Relaxed surfaces of Li2CuSb (F-43m)

Miller indices refer to the conventional cell with roughly a = 6.2 Å. A slab's termination, or an adsorbate's site, needn't be the most stable one. Unless it was free, the lattice is the bulk crystal's, which may come from another functional.

A (110) slab (7 Cu, 14 Li and 7 Sb atoms), relaxed in r2SCAN+rVV10:
28
Lattice="4.4349 0 0 0 6.2718 0 0 0 27.5846" pbc="T T F"
Li 0 6.03 6.856
Sb 2.217 4.63 7.06
Li 2.217 1.661 7.255
Cu 0 3.355 7.491
Sb 0 1.493 9.287
Li 2.217 3.198 9.368
Li 0 4.833 9.443
Cu 2.217 6.214 9.366
Li 2.217 1.558 11.535
Li 0 0.007 11.595
Cu 0 3.12 11.563
Sb 2.217 4.694 11.594
Sb 0 1.564 13.792
Li 2.217 3.108 13.792
Li 0 4.685 13.792
Cu 2.217 6.269 13.792
Li 0 0.007 15.99
Li 2.217 1.558 16.05
Cu 0 3.12 16.022
Sb 2.217 4.694 15.99
Li 0 4.833 18.141
Li 2.217 3.198 18.216
Cu 2.217 6.214 18.218
Sb 0 1.493 18.297
Cu 0 3.355 20.093
Li 2.217 1.661 20.33
Sb 2.217 4.63 20.525
Li 0 6.03 20.729

A (331) slab (8 Cu, 16 Li and 8 Sb atoms), relaxed in r2SCAN+rVV10 with the first 12 atoms held:
32
Lattice="4.4349 0 0 2.2174 9.6655 0 0 0 25.4311" pbc="T T F"
Cu 4.435 4.07 10.737
Li 2.217 2.544 11.097
Li 4.435 1.017 11.457
Sb 4.435 9.157 11.816
Cu 2.217 7.631 12.176
Li 4.435 6.105 12.536
Li 2.217 4.578 12.895
Sb 4.435 3.052 13.255
Cu 2.217 1.526 13.615
Li 0 0 13.975
Li 4.435 8.139 14.334
Sb 2.217 6.613 14.694
Li 2.217 9.62 6.99
Sb 4.435 8.042 7.445
Cu 2.217 6.925 8.187
Li 4.434 5.276 8.299
Li 2.217 3.363 8.39
Sb 4.435 2.037 8.931
Cu 2.217 0.548 9.17
Li 2.217 8.868 9.651
Li 4.435 7.205 10.007
Sb 2.218 5.532 10.38
Cu 4.435 5.07 15.023
Li 2.217 3.68 15.27
Li 4.434 2.044 15.752
Cu 2.217 8.687 16.274
Sb 2.217 0.351 16.442
Li 4.434 7.084 16.788
Li 2.216 5.462 17.432
Cu 2.217 2.704 17.505
Sb 4.434 4.043 17.635
Li 4.434 1.161 18.203

A (111) slab (4 Cu, 8 Li and 4 Sb atoms), relaxed in r2SCAN+rVV10 with the first 6 atoms held:
16
Lattice="4.4349 0 0 -2.2174 3.8407 0 0 0 27.8589" pbc="T T F"
Sb 2.217 1.28 11.666
Cu 0 0 12.572
Li 0 2.56 13.477
Li 2.217 1.28 14.382
Sb 0 0 15.287
Cu 0 2.56 16.193
Li 0 0 6.96
Sb 0 2.56 8.03
Cu 2.217 1.28 8.815
Li 0 0 9.674
Li 0 2.56 10.717
Li 2.217 1.28 16.939
Li 0 0 18.012
Sb 0 2.56 19.198
Cu 2.217 1.28 19.519
Li 0 0 20.681

A (221) slab (10 Cu, 20 Li and 10 Sb atoms), relaxed in r2SCAN+rVV10 with the first 16 atoms held:
40
Lattice="4.4349 0 0 0 13.3046 0 0 0 25.2557" pbc="T T F"
Li 2.217 2.957 10.799
Sb 0 9.609 10.799
Li 0 1.478 11.321
Cu 2.217 8.131 11.321
Sb 2.217 0 11.844
Li 0 6.652 11.844
Li 2.217 5.174 12.367
Cu 0 11.826 12.367
Sb 0 3.696 12.889
Li 2.217 10.348 12.889
Cu 2.217 2.217 13.412
Li 0 8.87 13.412
Li 0 0.739 13.934
Sb 2.217 7.391 13.934
Cu 0 5.913 14.457
Li 2.217 12.565 14.457
Li 0 13.294 7
Sb 2.217 11.733 7.584
Li 2.217 3.697 8.084
Cu 0 10.723 8.447
Sb 0 2.202 8.718
Li 2.217 9.097 8.774
Cu 2.217 0.767 9.042
Li 0 7.199 9.118
Li 0 12.81 9.703
Sb 2.217 5.922 9.79
Cu 0 4.443 10.193
Li 2.217 11.203 10.232
Li 2.217 4.539 14.817
Cu 2.217 9.599 15.298
Sb 0 10.971 15.28
Li 0 2.982 15.484
Li 0 8.105 16.005
Cu 0 0.043 16.321
Sb 2.217 1.361 16.389
Li 2.217 6.564 16.746
Li 2.217 11.754 17.005
Cu 2.217 3.831 17.16
Sb 0 5.174 17.159
Li 0 2.414 18.018

A (111) slab (8 Cu, 16 Li and 8 Sb atoms), relaxed in r2SCAN+rVV10 with the first 14 atoms held:
32
Lattice="4.4349 0 0 0 7.6814 0 0 0 28.7642" pbc="T T F"
Li 0 2.56 11.666
Li 2.217 6.401 11.666
Sb 2.217 1.28 12.572
Sb 0 5.121 12.572
Cu 0 0 13.477
Cu 2.217 3.841 13.477
Li 0 2.56 14.382
Li 2.217 6.401 14.382
Li 2.217 1.28 15.287
Li 0 5.121 15.287
Sb 0 0 16.193
Sb 2.217 3.841 16.193
Cu 0 2.56 17.098
Cu 2.217 6.401 17.098
Li 0 5.092 7.557
Li 0 0.171 8.017
Li 2.217 3.509 7.989
Sb 2.217 6.332 8.823
Sb 0 2.603 8.981
Cu 2.217 1.261 9.804
Cu 0 5.11 10.003
Li 0 0.013 10.741
Li 2.217 3.82 10.71
Li 0 5.196 17.846
Li 2.217 1.216 17.854
Li 2.217 3.841 18.857
Li 0 0.033 19.192
Sb 2.217 6.409 19.906
Sb 0 2.599 20.027
Cu 2.217 1.302 20.292
Cu 0 5.146 20.26
Li 2.217 3.91 21.417

A (331) slab (16 Cu, 32 Li and 16 Sb atoms), relaxed in r2SCAN+rVV10 with the first 22 atoms held:
64
Lattice="8.8697 0 0 2.2174 9.6655 0 0 0 25.7909" pbc="T T F"
Cu 4.435 4.07 11.097
Cu 8.87 4.07 11.097
Li 2.217 2.544 11.457
Li 6.652 2.544 11.457
Li 4.435 1.017 11.816
Li 8.87 1.017 11.816
Sb 4.435 9.157 12.176
Sb 8.87 9.157 12.176
Cu 2.217 7.631 12.536
Cu 6.652 7.631 12.536
Li 4.435 6.105 12.895
Li 8.87 6.105 12.895
Li 2.217 4.578 13.255
Li 6.652 4.578 13.255
Sb 4.435 3.052 13.615
Sb 8.87 3.052 13.615
Cu 2.217 1.526 13.975
Cu 6.652 1.526 13.975
Li 0 0 14.334
Li 4.435 0 14.334
Li 4.435 8.139 14.694
Li 8.87 8.139 14.694
Li 6.857 9.47 7.352
Li 10.885 9.475 7.361
Li 2.219 1.275 7.453
Sb 8.873 7.896 7.765
Sb 4.434 8.136 7.806
Cu 2.246 6.909 8.526
Cu 6.627 6.914 8.518
Li 4.443 5.287 8.636
Li 8.86 5.229 8.658
Li 6.645 3.349 8.799
Li 2.226 3.536 9.052
Sb 4.397 2.005 9.182
Sb 8.907 2.014 9.186
Cu 6.653 0.506 9.522
Cu 2.215 0.492 9.793
Li 6.671 8.829 10.05
Li 2.197 8.82 10.058
Li 4.453 7.215 10.365
Li 8.853 7.179 10.378
Sb 6.638 5.515 10.697
Sb 2.233 5.579 10.752
Sb 2.209 6.577 15.091
Sb 6.661 6.577 15.091
Cu 4.434 5.106 15.293
Cu 8.87 5.058 15.322
Li 2.272 3.79 15.763
Li 6.598 3.792 15.765
Li 8.866 2.038 16.085
Li 4.438 1.895 16.365
Cu 2.217 8.713 16.556
Cu 6.653 8.711 16.553
Sb 2.205 0.352 16.734
Sb 6.665 0.345 16.752
Li 4.422 6.927 17.136
Li 8.884 6.926 17.14
Cu 2.23 2.653 17.886
Cu 6.642 2.653 17.889
Sb 4.436 4.108 17.879
Sb 8.871 4.049 17.962
Li 8.873 1.131 18.49
Li 2.24 5.005 19.042
Li 6.632 5.009 19.043

A (210) slab (16 Cu, 32 Li and 16 Sb atoms), relaxed in r2SCAN+rVV10:
64
Lattice="6.2718 0 0 0 14.0242 0 0 0 25.4994" pbc="T T F"
Li 4.715 2.357 6.99
Sb 1.546 2.061 7.079
Li 0.205 13.889 7.497
Li 3.425 7.352 7.788
Li 1.593 4.658 7.954
Cu 2.888 0.12 8.152
Sb 4.653 4.935 8.376
Cu 6.195 6.855 8.409
Sb 1.639 11.847 8.497
Li 0.145 9.632 8.695
Li 4.606 11.983 8.668
Li 3.076 2.76 9.202
Cu 0.038 2.852 9.215
Cu 3.01 9.879 9.468
Sb 4.765 0.687 9.862
Li 1.394 0.778 9.937
Sb 1.665 7.716 9.944
Li 4.677 7.744 10.201
Li 0.04 5.48 10.539
Cu 3.141 5.513 10.562
Cu 0.044 12.687 10.689
Li 3.057 12.692 10.673
Sb 4.787 10.521 11.242
Li 4.705 3.471 11.324
Li 1.404 10.574 11.254
Sb 1.582 3.482 11.383
Cu 3.153 1.371 12.017
Li 6.265 1.369 12.048
Li 3.104 8.532 12.109
Cu 0.022 8.453 12.184
Li 1.575 6.287 12.715
Sb 4.716 6.328 12.684
Sb 1.58 13.306 12.815
Li 4.711 13.347 12.784
Cu 3.158 11.181 13.315
Li 6.24 11.102 13.39
Cu 0.017 4.238 13.482
Li 3.129 4.24 13.452
Sb 4.718 2.128 14.116
Li 1.569 2.139 14.175
Li 4.54 9.06 14.245
Sb 1.652 9.113 14.258
Cu 3.18 6.947 14.811
Li 6.193 6.942 14.826
Cu 0.005 0.096 14.938
Li 3.175 0.13 14.961
Li 1.541 11.89 15.299
Li 4.53 4.831 15.563
Sb 1.63 4.923 15.637
Sb 4.801 11.917 15.555
Cu 6.146 9.755 16.032
Cu 3.174 2.758 16.284
Li 6.212 2.85 16.298
Li 1.47 7.651 16.831
Li 3.281 10.002 16.805
Sb 4.775 7.787 17.002
Sb 1.517 0.675 17.123
Cu 3.059 12.779 17.091
Cu 6.024 5.49 17.348
Li 4.729 0.952 17.546
Li 0.289 12.282 17.712
Li 3.341 5.745 18.002
Sb 4.682 3.549 18.42
Li 1.579 3.253 18.51

A (310) slab (11 Cu, 22 Li and 11 Sb atoms), relaxed in r2SCAN+rVV10:
44
Lattice="6.2718 0 0 0 9.9166 0 0 0 24.1966" pbc="T T F"
Li 1.581 5.227 6.911
Li 0.274 0.329 7.025
Sb 4.673 4.87 7.066
Li 4.71 7.609 7.644
Cu 3.071 9.837 7.739
Li 3.194 2.797 7.765
Sb 1.525 7.939 8.002
Cu 6.112 3.15 8.346
Li 6.213 5.877 9.049
Sb 4.817 1.008 9.102
Cu 3.168 5.963 9.075
Li 1.509 1.061 9.383
Sb 1.625 3.958 10.062
Li 4.531 4.003 10.078
Li 3.183 8.843 10.066
Cu 6.265 8.845 10.069
Li 1.562 6.913 11.009
Sb 4.711 6.909 11.083
Cu 3.157 2.011 11.196
Li 6.246 2.105 11.173
Sb 1.577 0 12.098
Li 4.745 0 12.098
Cu 0.003 4.958 12.098
Li 3.104 4.958 12.098
Li 6.246 7.811 13.023
Cu 3.157 7.906 13
Sb 4.711 3.008 13.114
Li 1.562 3.003 13.188
Li 3.183 1.074 14.131
Cu 6.265 1.071 14.127
Li 4.531 5.913 14.118
Sb 1.625 5.959 14.134
Li 1.509 8.855 14.814
Cu 3.168 3.954 15.121
Li 6.213 4.039 15.148
Sb 4.817 8.908 15.095
Cu 6.112 6.766 15.851
Sb 1.525 1.977 16.195
Li 3.194 7.12 16.432
Cu 3.071 0.079 16.458
Li 4.71 2.308 16.552
Sb 4.673 5.046 17.13
Li 0.274 9.588 17.171
Li 1.581 4.69 17.286

A (531) slab (10 Cu, 20 Li and 10 Sb atoms), relaxed in r2SCAN+rVV10 with the first 16 atoms held:
40
Lattice="7.6814 0 0 -1.2802 7.574 0 0 0 24.6163" pbc="T T F"
Li 6.401 6.276 10.32
Cu 6.401 1.082 10.585
Sb 5.121 3.462 10.85
Li 3.841 5.843 11.115
Li 3.841 0.649 11.381
Cu 2.56 3.03 11.646
Sb 1.28 5.41 11.911
Li 1.28 0.216 12.176
Li 0 2.597 12.441
Cu 6.401 4.977 12.706
Sb 5.121 7.358 12.971
Li 5.121 2.164 13.236
Li 3.841 4.544 13.501
Cu 2.56 6.925 13.766
Sb 2.56 1.731 14.031
Li 1.28 4.112 14.296
Li 2.402 5.729 6.878
Sb -0.128 5.06 7.486
Li -1.177 7.471 7.713
Cu 1.196 3.041 7.912
Li 6.349 2.466 8.32
Li 3.681 1.852 8.68
Cu 5.214 4.909 8.668
Sb 3.871 7.149 8.664
Li 2.656 4.45 9.394
Cu 1.268 6.666 9.49
Sb 1.269 1.425 9.781
Li 0.023 3.956 10.051
Li -0.263 6.648 14.535
Cu -0.014 1.426 14.796
Sb 6.385 3.737 15.146
Cu 3.875 3.308 15.605
Li 4.35 7.564 15.586
Sb 2.617 5.478 16.191
Li 2.774 0.298 16.517
Cu 0.079 5.463 16.584
Li 1.299 2.834 16.654
Sb 0.215 0.157 17.214
Li 5.14 5.401 17.217
Li 6.148 2.126 17.354

A (311) slab (14 Cu, 28 Li and 14 Sb atoms), relaxed in r2SCAN+rVV10 with the first 22 atoms held:
56
Lattice="7.6814 0 0 2.5605 8.4921 0 0 0 27.5172" pbc="T T F"
Li 0 0 11.395
Li 1.28 4.246 11.395
Li 5.121 0.772 11.868
Li 6.401 5.018 11.868
Cu 2.56 1.544 12.34
Cu 3.841 5.79 12.34
Sb 7.681 2.316 12.813
Sb 8.962 6.562 12.813
Li 5.121 3.088 13.286
Li 6.401 7.334 13.286
Li 2.56 3.86 13.759
Li 3.841 8.106 13.759
Cu 6.401 0.386 14.231
Cu 7.681 4.632 14.231
Sb 3.841 1.158 14.704
Sb 5.121 5.404 14.704
Li 1.28 1.93 15.177
Li 2.56 6.176 15.177
Li 6.401 2.702 15.65
Li 7.681 6.948 15.65
Cu 3.841 3.474 16.122
Cu 5.121 7.72 16.122
Sb 3.873 5.756 7.189
Li 8.218 2.195 7.516
Li 9.106 6.528 7.486
Li 5.315 3.458 7.94
Li 6.241 6.936 8.016
Cu 3.681 7.874 8.732
Cu 2.611 4.103 8.771
Sb 6.421 0.467 8.914
Sb 7.718 4.573 8.989
Li 3.835 1.203 9.313
Li 4.989 5.402 9.633
Li 1.22 1.953 10.088
Li 2.408 6.212 10.061
Cu 7.655 6.972 10.416
Cu 6.366 2.715 10.461
Sb 5.157 7.776 10.894
Sb 3.839 3.414 10.958
Sb 1.294 4.249 16.608
Sb 2.596 8.476 16.685
Li 5.065 0.729 17.139
Li 6.439 5.068 17.101
Li 3.671 5.636 17.518
Li 2.393 1.842 17.595
Cu 8.887 6.586 17.756
Cu 7.618 2.329 17.954
Sb 5.08 3.07 18.521
Sb 6.685 7.315 18.842
Li 4.036 8.019 19.258
Li 7.976 4.435 19.442
Cu 5.327 5.354 19.398
Cu 3.593 1.204 19.569
Li 6.433 0.759 19.772
Sb 1.232 1.961 20.315
Li 3.251 3.67 20.526

A (210) slab (8 Cu, 16 Li and 8 Sb atoms), relaxed in r2SCAN+rVV10 with the first 12 atoms held:
32
Lattice="6.2718 0 0 -3.1359 7.0121 0 0 0 24.7982" pbc="T T F"
Li 0 5.61 10.646
Cu 3.136 5.61 10.646
Li -1.568 3.506 11.347
Sb 1.568 3.506 11.347
Li 0 1.402 12.048
Cu 3.136 1.402 12.048
Sb -1.568 6.311 12.75
Li 1.568 6.311 12.75
Cu 0 4.207 13.451
Li 3.136 4.207 13.451
Li 1.568 2.104 14.152
Sb 4.704 2.104 14.152
Li 4.733 2.551 6.961
Sb 1.533 2.135 7.14
Li -2.983 6.953 7.541
Cu 2.888 0.183 8.163
Li 1.423 4.748 8.288
Sb -1.532 4.921 8.564
Li 3.117 2.78 9.21
Cu -0.015 2.798 9.264
Sb 4.744 0.672 9.921
Li 1.402 0.737 9.973
Cu 0.055 0.021 14.816
Li 3.075 0.023 14.865
Li -1.648 4.841 15.371
Sb 1.655 4.921 15.648
Cu 3.062 2.739 16.114
Li 0.019 3.021 16.746
Li 4.754 0.707 16.887
Sb 1.525 0.768 17.054
Cu -0.186 5.741 17.131
Li 3.508 5.203 17.802
